Relaxed structures: Im-3m Mo(100) on Fm-3m TiC(100)

1 cell of Mo(100) on 1 of TiC(100), with [010] along [011]; the film is strained by −2.9% and −2.9% in the plane and +1.8% along its normal. The learned potential PET-MAD placed the film on the substrate, for up to three pairs of terminations. DFT then relaxed up to 6 Å on each side of the interface, with the rest of the substrate held and the rest of the film rigid, and the same atoms of each slab alone.

The interface (C6Mo8Ti6), relaxed in r2SCAN+rVV10:
20
Lattice="3.0589 0 0 0 3.0589 0 0 0 38.4" pbc="T T F"
C 3.058 0 7.276
Ti 1.528 1.53 7.376
C 1.528 1.529 9.449
Ti 3.058 0.002 9.465
Ti 1.528 1.532 11.61
C 3.059 3.058 11.602
Ti 3.058 0 13.767
C 1.529 1.53 13.764
C 3.058 0 15.93
Ti 1.528 1.53 15.907
Ti 3.058 0 18.014
C 1.528 1.529 18.098
Mo 1.527 1.529 20.183
Mo 3.055 3.058 21.661
Mo 1.525 1.528 23.288
Mo 3.055 3.057 24.878
Mo 1.525 1.528 26.506
Mo 3.056 3.058 28.082
Mo 1.528 1.527 29.765
Mo 0.006 3.058 31.194

The strained slab of Im-3m Mo(100) alone (Mo8), relaxed in r2SCAN+rVV10:
8
Lattice="3.0589 0 0 0 3.0589 0 0 0 24" pbc="T T F"
Mo 1.526 1.527 6.55
Mo 3.052 3.057 7.97
Mo 1.523 1.527 9.618
Mo 3.051 3.057 11.192
Mo 1.522 1.527 12.807
Mo 3.053 3.057 14.383
Mo 1.525 1.526 16.066
Mo 0.003 3.057 17.495
